Relaxed structures from a DFT study of a free-standing (100) film of 6 cation layers cut from brookite (Pbca) TiO2; indexed on a 9.2 × 5.4 × 5.1 Å cell, bare

They can include metastable forms, forms that only their symmetry keeps from distorting, and reference structures, such as a clean host or a free molecule. Many lattices were held, and may come from another functional. Learned potentials proposed many of the starting structures, and made any amorphous part.

A film (24 O and 12 Ti atoms), relaxed in r2SCAN+rVV10:
36
Lattice="5.1229 0 0 0 5.4414 0 0 0 27.4" pbc="T T F"
O 0.253 0.808 7.023
O 2.814 1.886 7.023
Ti 1.731 0.743 8.028
Ti 4.292 1.95 8.028
O 4.229 3.553 9.149
O 1.667 4.583 9.149
O 3.536 0.805 9.169
O 0.975 1.889 9.169
Ti 0.673 3.341 10.31
Ti 3.234 4.794 10.31
O 2.369 3.307 11.239
O 4.93 4.828 11.239
O 2.368 0.572 11.603
O 4.93 2.123 11.603
Ti 0.715 0.557 12.529
Ti 3.277 2.137 12.529
O 4.167 0.795 13.619
O 1.605 1.899 13.619
O 3.498 3.516 13.781
O 0.937 4.62 13.782
Ti 1.827 3.277 14.871
Ti 4.388 4.858 14.871
O 0.173 3.292 15.797
O 2.735 4.843 15.797
O 0.173 0.587 16.161
O 2.735 2.108 16.161
Ti 1.869 0.621 17.09
Ti 4.431 2.073 17.09
O 4.128 3.525 18.231
O 1.567 4.61 18.231
O 3.436 0.832 18.251
O 0.875 1.862 18.251
Ti 0.811 3.464 19.372
Ti 3.372 4.671 19.372
O 2.289 3.528 20.377
O 4.85 4.606 20.377
